Relaxed structures from a DFT study of an O vacancy near the interface of amorphous Al2O3 on amorphous In3GaZn2O8

They can include metastable forms and reference structures, such as a clean host or a free molecule. Learned potentials proposed many of the starting structures, and made any amorphous part.

A reaction's end (Al52Ga10HIn30O157Zn20, charge +1), relaxed in r2SCAN:
270
Lattice="11 0 0 0 11 0 0 0 26.1985" pbc="T T T"
O 0.34 10.06 0.213
O 7.544 9.469 0.251
In 8.238 3.514 0.415
In 2.558 3.74 0.649
O 5.54 7.151 0.619
Zn 6.949 0.234 0.822
Zn 3.611 0.332 0.784
O 9.229 5.179 1.011
Ga 5.731 5.264 1.051
In 3.47 7.448 1.111
In 9.399 9.104 1.09
O 5.982 3.189 1.158
O 1.32 7.724 1.168
O 3.856 5.211 1.423
In 0.095 6.02 1.435
Zn 0.052 2.422 1.635
O 9.185 2.235 1.72
O 3.277 9.667 1.744
O 3.298 2.034 1.915
Zn 1.341 9.713 1.961
O 1.04 3.981 2.281
O 5.852 0.112 2.433
O 9.446 7.487 2.417
O 0.866 0.787 2.566
O 8.852 10.523 2.572
Zn 8.458 5.729 2.715
In 5.333 2.121 2.801
O 6.526 5.628 2.759
O 3.95 7.256 3.173
Zn 4.123 5.183 3.421
Ga 10.325 0.097 3.509
Ga 2.342 1.538 3.469
Zn 8.874 2.736 3.54
O 0.57 6.511 3.632
O 0.238 9.438 3.628
In 4.292 9.459 3.57
O 7.166 1.971 3.942
O 9.441 4.514 4.021
Ga 10.192 7.736 4.127
O 4.707 3.522 4.218
O 6.159 8.928 4.214
In 7.267 10.703 4.151
O 3.559 0.377 4.277
In 0.646 4.435 4.332
Zn 2.318 7.12 4.289
O 10.051 1.51 4.61
In 6.408 6.889 4.569
O 2.655 5.29 4.832
O 1.776 2.577 4.882
O 8.535 7.135 5.02
O 2.958 8.716 5.217
Zn 1.186 9.484 5.355
In 6.33 2.883 5.63
O 8.849 10.168 5.568
O 6.845 4.997 5.69
O 10.845 8.107 5.908
Zn 4.318 0.514 6.045
O 6.352 0.498 5.995
In 8.953 5.018 6.062
In 3.168 3.875 6.17
O 0.098 4.833 6.334
O 5.175 6.951 6.284
In 9.157 1.048 6.469
Zn 1.195 1.569 6.5
O 4.543 2.38 6.634
O 8.155 2.963 6.752
In 8.864 8.424 6.842
O 1.249 10.644 6.84
Zn 0.386 6.571 7.067
In 3.88 8.266 7.118
Zn 5.857 5.484 7.323
O 10.651 1.864 7.561
O 4.298 10.321 7.624
O 2.133 2.839 7.707
O 9.356 6.454 7.66
O 1.78 7.769 7.869
O 7.165 8.782 8.009
In 6.414 10.792 8.024
O 4.171 4.729 8.086
Ga 0.92 9.478 8.189
O 8.341 0.567 8.377
In 3.999 2.574 8.71
In 7.77 2.777 8.844
O 10.165 9.187 8.792
O 6.824 4.841 8.934
O 5.936 1.719 8.97
In 0.396 3.04 9.045
Zn 8.642 5.607 9.248
O 4.357 8.038 9.229
O 9.463 3.859 9.654
Zn 2.289 7.525 9.808
O 1.784 9.696 9.817
In 3.907 10.143 9.83
In 6.55 8.156 9.898
O 3.223 1.131 10.03
In 9.281 0.067 10.138
In 4.825 5.243 10.051
Ga 10.153 8.056 10.327
O 6.021 10.179 10.273
O 10.81 1.409 10.436
O 1.842 3.734 10.361
O 8.502 7.198 10.42
O 0.538 6.923 10.602
Zn 1.445 0.454 10.665
O 4.635 3.294 10.739
O 7.964 1.674 10.865
Zn 6.003 1.845 11.022
O 3.212 6.333 11.059
O 6.013 6.53 11.196
Ga 2.987 2.712 11.532
O 9.848 9.516 11.515
In 9.33 2.923 11.757
In 1.451 5.318 11.799
O 3.68 9.532 11.96
Zn 7.873 6.349 12.148
O 2.08 1.269 12.332
In 4.478 7.513 12.314
O 10.854 4.065 12.391
Zn 5.536 10.408 12.447
O 7.92 4.452 12.522
O 5.353 1.26 12.742
O 6.199 8.662 12.74
O 2.895 4.061 12.802
O 9.998 1.447 13.324
Ga 9.904 8.931 13.284
O 8.649 7.561 13.503
Ga 0.819 1.426 13.613
In 2.45 9.495 13.632
O 0.614 8.377 13.717
O 0.981 5.648 14.042
O 3.369 7.543 14.006
Al 10.994 4.227 14.115
Al 7.659 4.153 14.226
O 5.626 3.844 14.312
Zn 3.68 4.495 14.374
Ga 5.858 1.704 14.468
O 7.635 2.396 14.588
In 7.127 8.655 14.578
O 1.277 10.941 14.592
O 0.944 2.883 14.727
O 9.363 9.907 14.803
O 6.365 10.644 14.775
O 9.44 4.521 14.908
Al 0.763 7.094 14.936
In 9.137 1.072 15.225
H 5.741 3.876 15.283
O 7.252 5.637 15.3
O 3.057 9.401 15.713
O 10.198 7.25 15.826
Al 3.619 7.654 15.846
O 4.039 5.773 15.874
Al 8.952 5.971 15.873
O 5.619 7.711 15.922
O 1.91 6.905 16.239
O 3.001 3.532 16.268
Al 5.763 5.909 16.349
Al 9.755 8.951 16.299
Al 1.806 10.521 16.277
Al 6.208 0.08 16.456
Al 1.207 2.641 16.491
O 8.06 8.471 16.616
O 10.384 2.077 16.687
Al 2.341 5.207 16.705
O 7.899 0.382 16.877
O 2.059 1.15 16.876
Al 4.509 2.823 16.921
O 0.263 9.724 16.943
O 0.641 4.319 17.03
O 5.745 4.139 17.087
Al 9.783 3.583 17.424
O 8.877 5.15 17.446
O 5.479 9.833 17.429
Al 6.525 8.263 17.493
O 8.037 2.89 17.858
O 6.593 6.379 17.936
O 3.848 7.744 17.863
Al 7.26 4.471 18.065
O 2.572 10.254 18.21
Al 7.943 1.251 18.413
O 4.228 1.982 18.407
Al 4.061 9.393 18.369
O 2.544 5.303 18.453
Al 2.518 1.12 18.723
Al 0.814 9.629 18.686
O 1.435 2.587 18.82
Al 2.695 6.966 18.957
Al 1.105 4.383 19.111
O 6.466 0.605 19.151
O 10.198 3.507 19.201
O 1.315 8.01 19.166
O 6.802 8.526 19.245
O 10.14 9.111 19.296
O 9.338 0.912 19.43
O 0.024 5.766 19.446
O 0.795 0.226 19.57
Al 10.894 1.869 19.572
Al 7.192 6.796 19.695
O 7.483 4.772 19.832
Al 10.649 7.452 19.919
Al 5.078 1.549 19.967
Al 9.421 5.053 19.979
O 8.907 6.821 20.033
O 4.508 9.372 20.148
Al 6.359 9.98 20.303
Al 9.465 10.362 20.296
O 3.356 0.905 20.388
O 3.404 6.796 20.559
O 1.816 4.33 20.916
O 5.901 6.399 20.866
O 5.907 2.848 20.956
O 7.949 10.214 21.077
O 0.432 1.918 21.301
Al 6.102 4.649 21.327
Al 4.799 7.776 21.312
O 5.558 0.379 21.38
Al 0.933 0.204 21.502
Al 3.778 10.507 21.49
O 9.819 4.646 21.648
O 0.131 7.44 21.633
O 2.064 9.845 21.554
Al 2.92 5.516 21.661
O 10.393 10.415 21.767
O 6.146 8.796 21.963
Al 1.358 3.114 22.113
O 4.339 4.58 22.204
Al 6.492 1.687 22.314
Al 1.678 8.17 22.405
Al 0.09 5.77 22.549
O 3.599 8.282 22.595
O 8.153 2.293 22.696
Al 7.527 9.579 22.672
O 7.158 4.86 22.825
O 1.866 6.318 22.824
O 2.748 2.42 23.013
Al 8.793 4.095 22.987
O 3.966 10.927 23.299
O 0.621 4.063 23.353
O 1.003 0.428 23.45
Al 4.123 3.411 23.524
O 8.944 8.899 23.49
Al 10.415 9.995 23.461
O 6.998 0.086 23.569
O 5.568 2.399 23.688
O 9.788 5.887 23.786
Al 2.638 0.869 23.899
O 0.717 8.81 23.873
O 4.963 6.423 24.071
Al 6.514 5.756 24.239
Al 4.106 7.894 24.223
Al 8.533 1.514 24.275
Al 9.206 7.375 24.44
Al 5.388 10.792 24.363
O 9.812 0.323 24.587
O 9.32 3.353 24.609
O 5.351 9.086 24.822
O 7.51 7.107 24.853
Al 0.046 3.853 24.983
O 3.986 3.386 25.305
Al 0.517 0.604 25.379
O 2.782 8.035 25.357
O 2.336 0.617 25.574
Al 5.666 2.583 25.597
O 6.562 4.593 25.574
Al 0.989 8.399 25.637
O 7.44 1.78 25.662
O 5.169 0.76 25.836
O 10.231 7.766 25.813
Al 6.514 8.208 25.84
O 0.443 2.332 25.872
O 1 4.956 25.979

A reaction's end (Al52Ga10HIn30O157Zn20, charge +1), relaxed in r2SCAN:
270
Lattice="11 0 0 0 11 0 0 0 26.1985" pbc="T T T"
O 0.335 10.057 0.224
O 7.543 9.462 0.272
In 8.226 3.523 0.394
O 5.433 7.117 0.386
In 2.547 3.713 0.63
Zn 6.933 0.24 0.787
Zn 3.618 0.32 0.754
O 9.181 5.203 0.973
Ga 5.7 5.272 0.986
O 6.02 3.23 1.113
In 3.431 7.435 1.12
In 9.406 9.109 1.1
O 1.303 7.726 1.167
O 3.838 5.196 1.406
In 0.068 6.019 1.416
Zn 0.049 2.385 1.635
O 9.18 2.239 1.691
O 3.276 9.66 1.73
O 3.301 2.017 1.897
Zn 1.342 9.728 1.973
O 1.03 3.954 2.264
O 5.854 0.119 2.407
O 9.449 7.477 2.406
O 0.87 0.778 2.588
O 8.864 10.521 2.586
O 6.504 5.706 2.672
Zn 8.441 5.723 2.705
In 5.358 2.13 2.752
O 3.954 7.248 3.156
Zn 4.13 5.166 3.413
Ga 10.326 0.082 3.549
Ga 2.357 1.541 3.48
Zn 8.875 2.72 3.523
O 0.571 6.492 3.605
O 0.243 9.426 3.636
In 4.28 9.454 3.565
O 7.166 1.963 3.93
O 9.427 4.507 3.994
Ga 10.199 7.717 4.116
In 7.266 10.71 4.145
O 4.728 3.504 4.17
O 6.152 8.934 4.203
O 3.549 0.355 4.278
In 0.644 4.417 4.305
Zn 2.313 7.097 4.274
In 6.416 6.889 4.548
O 10.043 1.514 4.621
O 2.661 5.267 4.813
O 1.773 2.568 4.901
O 8.537 7.129 5.001
O 2.929 8.698 5.198
Zn 1.177 9.488 5.38
In 6.301 2.868 5.619
O 8.855 10.18 5.569
O 6.853 4.984 5.65
O 10.845 8.087 5.898
Zn 4.315 0.499 6.044
O 6.354 0.509 5.997
In 8.954 4.985 6.053
In 3.106 3.898 6.228
O 5.133 6.879 6.214
O 0.104 4.838 6.29
In 9.152 1.052 6.495
Zn 1.155 1.602 6.548
O 4.494 2.375 6.612
O 8.11 2.957 6.765
In 8.885 8.407 6.826
O 1.156 10.659 6.863
Zn 0.373 6.553 7.07
In 3.862 8.195 7.075
Zn 5.864 5.459 7.295
O 10.59 2.019 7.539
O 4.325 10.242 7.57
O 9.347 6.415 7.658
O 2.102 2.843 7.777
O 1.761 7.747 7.869
O 7.154 8.744 7.923
In 6.439 10.766 8.008
O 4.161 4.712 8.062
Ga 0.884 9.459 8.204
O 8.36 0.552 8.422
In 3.996 2.535 8.706
O 10.136 9.137 8.791
O 5.965 1.721 8.942
In 7.804 2.786 8.868
O 6.799 4.886 8.941
In 0.363 3.021 9.149
O 4.399 7.905 9.147
Zn 8.655 5.592 9.277
In 3.902 10.016 9.74
O 9.431 3.856 9.766
Zn 2.189 7.508 9.832
In 6.549 8.039 9.781
O 1.776 9.628 9.817
O 3.309 1.003 9.935
In 4.751 5.298 10.024
In 9.29 0.1 10.216
O 6.027 10.058 10.208
O 10.915 1.311 10.39
O 1.781 3.804 10.447
Ga 10.091 8.058 10.354
O 8.456 7.169 10.456
O 0.457 6.907 10.642
Zn 1.578 0.455 10.672
O 4.587 3.315 10.711
O 7.971 1.704 10.92
Zn 5.961 1.834 10.931
O 3.152 6.362 11.061
O 5.969 6.549 11.233
O 9.78 9.502 11.544
Ga 2.973 2.884 11.608
In 1.377 5.382 11.908
O 3.642 9.465 11.901
In 9.182 2.974 12
Zn 5.505 10.305 12.216
O 2.178 1.366 12.322
Zn 7.795 6.42 12.264
In 4.454 7.472 12.373
O 10.788 4.059 12.527
O 5.427 1.124 12.602
O 7.826 4.532 12.73
O 2.937 4.207 12.876
O 6.116 8.692 12.934
O 10.102 1.414 13.334
Ga 9.864 8.93 13.328
Ga 0.917 1.484 13.624
O 8.565 7.62 13.599
In 2.474 9.494 13.652
O 0.593 8.435 13.755
O 0.898 5.73 14.044
O 3.333 7.558 14.035
Ga 6.09 1.595 14.225
Al 7.256 4.061 14.327
Al 0.026 4.248 14.251
O 7.803 2.347 14.424
O 5.557 3.422 14.454
Zn 3.794 4.237 14.505
O 1.369 10.989 14.596
In 7.077 8.891 14.713
O 1.046 2.913 14.782
O 9.315 9.945 14.821
Al 0.75 7.154 14.987
O 6.239 10.937 15.096
In 9.291 1.114 15.28
O 9.636 4.464 15.317
O 7.233 5.525 15.408
O 3.092 9.41 15.741
O 4.054 5.78 15.893
Al 8.941 6.013 15.939
O 10.175 7.319 15.854
Al 3.638 7.664 15.872
O 5.624 7.722 15.965
O 1.923 6.939 16.258
Al 9.736 9.014 16.345
Al 1.858 10.542 16.302
H 5.256 1.665 16.355
O 3.047 3.56 16.352
Al 5.743 5.893 16.433
Al 1.303 2.66 16.58
O 10.501 2.107 16.75
O 8.035 8.546 16.662
Al 2.402 5.269 16.751
Al 6.286 0.288 16.894
O 8.099 0.401 16.908
O 2.14 1.153 16.911
O 0.289 9.749 16.943
Al 4.527 2.973 17.146
O 0.74 4.382 17.066
Al 9.873 3.769 17.211
O 5.725 4.236 17.323
Al 6.507 8.271 17.544
O 5.518 9.848 17.539
O 8.155 3.044 17.573
O 8.947 5.347 17.59
O 3.881 7.74 17.922
O 6.634 6.426 17.969
Al 7.337 4.545 18.055
O 2.581 10.249 18.242
Al 8.092 1.477 18.304
Al 4.074 9.394 18.42
O 2.603 5.344 18.513
O 6.4 1.085 18.644
O 4.062 2.16 18.593
Al 0.851 9.625 18.694
Al 2.511 1.132 18.787
O 1.427 2.61 18.804
O 10.197 3.558 19.107
Al 1.129 4.412 19.09
Al 2.788 6.982 19.094
O 1.375 8.02 19.247
O 6.803 8.494 19.296
O 10.168 9.124 19.284
O 0.764 0.261 19.533
O 9.287 0.99 19.484
Al 10.867 1.93 19.509
O 0.081 5.795 19.485
Al 7.226 6.792 19.71
O 7.534 4.721 19.833
Al 5.098 1.562 19.924
Al 9.461 5.064 19.915
Al 10.665 7.466 19.938
O 8.931 6.826 20.063
O 4.495 9.381 20.169
Al 9.427 10.377 20.251
O 3.364 0.808 20.454
Al 6.279 9.714 20.491
O 3.493 6.756 20.714
O 1.817 4.309 20.923
O 5.995 6.34 20.916
O 5.915 2.849 20.963
O 7.949 10.054 21.039
O 5.816 0.392 21.147
O 0.385 1.942 21.262
Al 6.207 4.595 21.276
Al 0.866 0.229 21.439
O 1.897 9.794 21.498
Al 3.621 10.298 21.469
O 9.842 4.645 21.615
Al 2.906 5.447 21.711
O 0.088 7.446 21.67
Al 4.894 7.465 21.78
O 10.315 10.474 21.755
Al 1.322 3.1 22.099
O 6.15 8.756 22.079
Al 6.566 1.667 22.233
O 4.342 4.55 22.274
Al 1.624 8.16 22.407
Al 0.072 5.767 22.526
O 3.528 8.461 22.614
O 8.192 2.313 22.683
Al 7.591 9.57 22.691
O 7.184 4.84 22.814
O 1.854 6.322 22.833
O 2.704 2.384 22.993
Al 8.836 4.124 22.983
O 4.011 10.959 23.182
O 0.981 0.406 23.407
O 0.614 4.059 23.351
Al 10.44 10.027 23.441
O 7.045 0.09 23.525
Al 4.122 3.299 23.478
O 8.985 8.906 23.525
O 5.563 2.275 23.646
O 5.065 6.727 23.575
Al 2.629 0.813 23.821
O 9.755 5.868 23.767
O 0.714 8.821 23.89
Al 6.476 5.814 24.126
Al 4.083 8.063 24.237
Al 8.564 1.539 24.258
Al 5.411 10.905 24.296
Al 9.204 7.364 24.44
O 9.83 0.341 24.598
O 9.344 3.348 24.621
O 7.479 7.135 24.805
O 5.339 9.198 24.839
Al 0.069 3.832 24.984
O 3.978 3.356 25.262
Al 0.538 0.588 25.371
O 2.77 8.008 25.358
O 2.361 0.525 25.502
O 6.425 4.639 25.456
O 7.44 1.804 25.624
Al 5.671 2.604 25.555
Al 0.971 8.397 25.641
O 5.178 0.79 25.827
O 10.223 7.742 25.822
Al 6.504 8.253 25.802
O 0.517 2.318 25.873
O 0.993 4.957 25.979

A reaction's end (Al52Ga10HIn30O157Zn20, charge +1), relaxed in r2SCAN:
270
Lattice="11 0 0 0 11 0 0 0 26.1985" pbc="T T T"
O 0.323 10.061 0.228
O 7.53 9.462 0.294
In 8.231 3.526 0.379
O 5.432 7.107 0.398
In 2.529 3.723 0.642
Zn 6.921 0.242 0.806
Zn 3.597 0.33 0.766
O 9.172 5.206 0.986
Ga 5.692 5.266 1.001
O 6 3.237 1.132
In 3.427 7.436 1.127
In 9.402 9.115 1.1
O 1.295 7.727 1.167
O 3.826 5.201 1.42
In 0.058 6.022 1.425
Zn 0.035 2.396 1.64
O 9.166 2.245 1.695
O 3.268 9.664 1.737
O 3.294 2.029 1.909
Zn 1.333 9.728 1.967
O 1.016 3.963 2.277
O 5.843 0.122 2.428
O 9.445 7.482 2.411
O 0.862 0.783 2.585
O 8.855 10.527 2.588
O 6.49 5.707 2.693
Zn 8.426 5.732 2.709
In 5.343 2.136 2.769
O 3.953 7.254 3.165
Zn 4.124 5.172 3.418
Ga 10.32 0.087 3.545
Ga 2.345 1.542 3.477
Zn 8.869 2.734 3.521
O 0.568 6.501 3.622
O 0.237 9.431 3.634
In 4.277 9.464 3.569
O 7.161 1.973 3.932
O 9.422 4.519 4.001
Ga 10.19 7.726 4.122
In 7.262 10.711 4.148
O 4.713 3.511 4.198
O 6.144 8.938 4.216
O 3.545 0.367 4.284
In 0.64 4.425 4.321
Zn 2.314 7.106 4.286
O 10.041 1.525 4.614
In 6.397 6.896 4.564
O 2.657 5.277 4.83
O 1.774 2.573 4.896
O 8.523 7.139 5.008
O 2.945 8.703 5.209
Zn 1.18 9.478 5.367
In 6.316 2.873 5.626
O 8.856 10.179 5.562
O 6.836 4.991 5.663
O 10.836 8.097 5.902
Zn 4.319 0.51 6.043
O 6.358 0.51 6.002
In 8.942 5.006 6.048
In 3.141 3.879 6.202
O 0.089 4.828 6.313
O 5.156 6.919 6.27
In 9.145 1.06 6.476
Zn 1.182 1.572 6.524
O 4.526 2.376 6.636
O 8.132 2.966 6.765
In 8.863 8.425 6.835
O 1.23 10.64 6.852
Zn 0.372 6.561 7.061
In 3.87 8.242 7.103
Zn 5.856 5.462 7.313
O 10.632 1.89 7.569
O 9.343 6.44 7.642
O 4.308 10.292 7.6
O 2.119 2.835 7.74
O 1.766 7.756 7.864
O 7.154 8.774 7.987
In 6.412 10.787 8.032
O 4.168 4.702 8.089
Ga 0.907 9.468 8.2
O 8.338 0.562 8.388
In 3.995 2.533 8.724
O 10.149 9.171 8.785
In 7.762 2.767 8.868
O 6.816 4.828 8.927
O 5.933 1.701 9.012
In 0.382 3.028 9.089
Zn 8.648 5.584 9.23
O 4.356 8 9.203
O 9.448 3.847 9.692
Zn 2.253 7.499 9.805
O 1.766 9.659 9.832
In 3.893 10.092 9.795
In 6.54 8.106 9.863
O 3.227 1.062 9.983
In 4.797 5.218 10.049
In 9.289 0.074 10.147
Ga 10.131 8.058 10.334
O 6.01 10.124 10.275
O 10.837 1.384 10.444
O 1.822 3.776 10.389
O 8.489 7.18 10.395
O 0.503 6.91 10.607
Zn 1.484 0.454 10.68
O 4.609 3.265 10.775
O 7.964 1.668 10.887
O 3.186 6.322 11.048
Zn 5.992 1.838 11.093
O 6.008 6.489 11.177
O 9.831 9.518 11.512
Ga 2.947 2.812 11.585
In 9.299 2.91 11.836
In 1.4 5.353 11.857
O 3.682 9.498 11.944
Zn 7.906 6.296 12.104
O 2.125 1.321 12.333
In 4.472 7.466 12.303
Zn 5.517 10.336 12.35
O 10.862 4.005 12.441
O 7.954 4.453 12.611
O 6.198 8.598 12.756
O 5.535 1.159 12.852
O 2.879 4.135 12.865
O 10.045 1.426 13.345
Ga 9.92 8.964 13.292
O 8.724 7.524 13.437
Ga 0.874 1.447 13.638
In 2.479 9.464 13.643
O 0.63 8.389 13.713
O 0.889 5.677 14.019
O 3.397 7.506 14.014
Al 10.977 4.212 14.171
H 6.978 10.88 14.202
O 5.655 3.869 14.292
Al 7.506 4.137 14.291
Zn 3.836 4.532 14.372
Ga 5.763 2.008 14.537
O 7.657 2.355 14.598
In 7.129 8.293 14.575
O 1.335 10.941 14.581
O 0.957 2.884 14.779
O 9.398 9.934 14.804
O 6.458 10.357 14.823
Al 0.755 7.107 14.94
O 9.462 4.444 15.066
In 9.239 1.131 15.273
O 7.287 5.697 15.328
O 3.092 9.386 15.707
O 10.198 7.256 15.826
O 4.045 5.765 15.933
Al 8.991 5.948 15.94
Al 3.632 7.634 15.869
O 5.614 7.655 15.948
O 1.918 6.911 16.221
O 3.005 3.55 16.332
Al 9.756 8.962 16.291
Al 1.839 10.513 16.28
Al 6.235 0.119 16.435
Al 5.771 5.833 16.398
Al 1.269 2.661 16.553
O 8.069 8.439 16.599
Al 2.365 5.239 16.744
O 7.923 0.402 16.841
O 10.449 2.07 16.763
O 2.098 1.143 16.86
O 0.286 9.703 16.933
Al 4.528 2.915 16.969
O 0.665 4.357 17.053
O 5.764 4.159 17.222
O 5.502 9.84 17.35
Al 9.817 3.621 17.392
O 8.908 5.19 17.532
Al 6.532 8.26 17.487
O 8.08 2.902 17.808
O 3.883 7.755 17.889
O 6.621 6.382 17.973
Al 7.3 4.467 18.115
O 2.578 10.244 18.172
Al 4.095 9.427 18.337
Al 7.957 1.269 18.388
O 4.251 1.953 18.382
O 2.57 5.35 18.501
Al 2.537 1.114 18.71
Al 0.854 9.605 18.678
O 1.462 2.6 18.774
O 6.48 0.63 19.116
Al 1.121 4.401 19.108
Al 2.809 6.992 19.076
O 10.225 3.518 19.186
O 1.385 8.009 19.238
O 6.826 8.551 19.225
O 10.174 9.097 19.283
O 9.345 0.901 19.4
O 0.81 0.233 19.523
Al 10.9 1.869 19.506
O 0.044 5.776 19.468
Al 7.212 6.846 19.698
O 7.543 4.705 19.868
Al 10.676 7.452 19.935
Al 5.08 1.523 19.955
Al 9.444 5.053 19.975
O 8.921 6.823 20.052
O 4.527 9.539 20.052
Al 6.319 9.957 20.297
Al 9.449 10.347 20.26
O 3.345 0.935 20.398
O 3.519 6.766 20.687
O 5.908 2.842 20.941
O 1.821 4.309 20.917
O 6.005 6.346 20.905
O 7.936 10.2 21.048
O 0.411 1.917 21.256
Al 6.207 4.601 21.284
Al 0.914 0.21 21.437
O 5.59 0.391 21.383
Al 3.767 10.459 21.449
O 2.028 9.858 21.521
O 9.848 4.643 21.651
Al 2.918 5.463 21.693
O 0.13 7.447 21.656
O 10.376 10.421 21.734
Al 4.929 7.489 21.781
O 6.147 8.798 21.975
Al 1.326 3.095 22.099
Al 6.506 1.693 22.276
O 4.341 4.548 22.265
Al 1.68 8.186 22.399
Al 0.096 5.778 22.554
O 3.552 8.407 22.628
O 8.159 2.293 22.691
Al 7.545 9.59 22.651
O 7.19 4.832 22.819
O 1.875 6.319 22.832
O 2.701 2.373 23.001
Al 8.824 4.086 22.99
O 3.966 10.935 23.275
O 0.95 0.41 23.438
O 0.628 4.055 23.356
Al 10.435 10.02 23.435
Al 4.096 3.322 23.499
O 8.957 8.911 23.479
O 7.044 0.093 23.581
O 5.11 6.721 23.58
O 5.55 2.325 23.677
O 9.787 5.894 23.786
Al 2.597 0.812 23.861
O 0.719 8.817 23.879
Al 6.503 5.805 24.143
Al 4.094 8.032 24.245
Al 8.488 1.463 24.255
Al 5.393 10.88 24.334
Al 9.206 7.388 24.425
O 9.796 0.316 24.601
O 9.326 3.357 24.617
O 7.497 7.127 24.829
O 5.349 9.174 24.847
Al 0.05 3.842 24.983
O 3.958 3.376 25.281
Al 0.498 0.597 25.379
O 2.773 8.002 25.366
O 2.321 0.563 25.545
O 6.43 4.632 25.472
O 7.421 1.804 25.646
Al 5.653 2.614 25.576
Al 0.969 8.399 25.636
O 5.163 0.793 25.848
O 10.214 7.769 25.814
Al 6.512 8.24 25.817
O 0.47 2.327 25.879
O 0.978 4.96 25.985
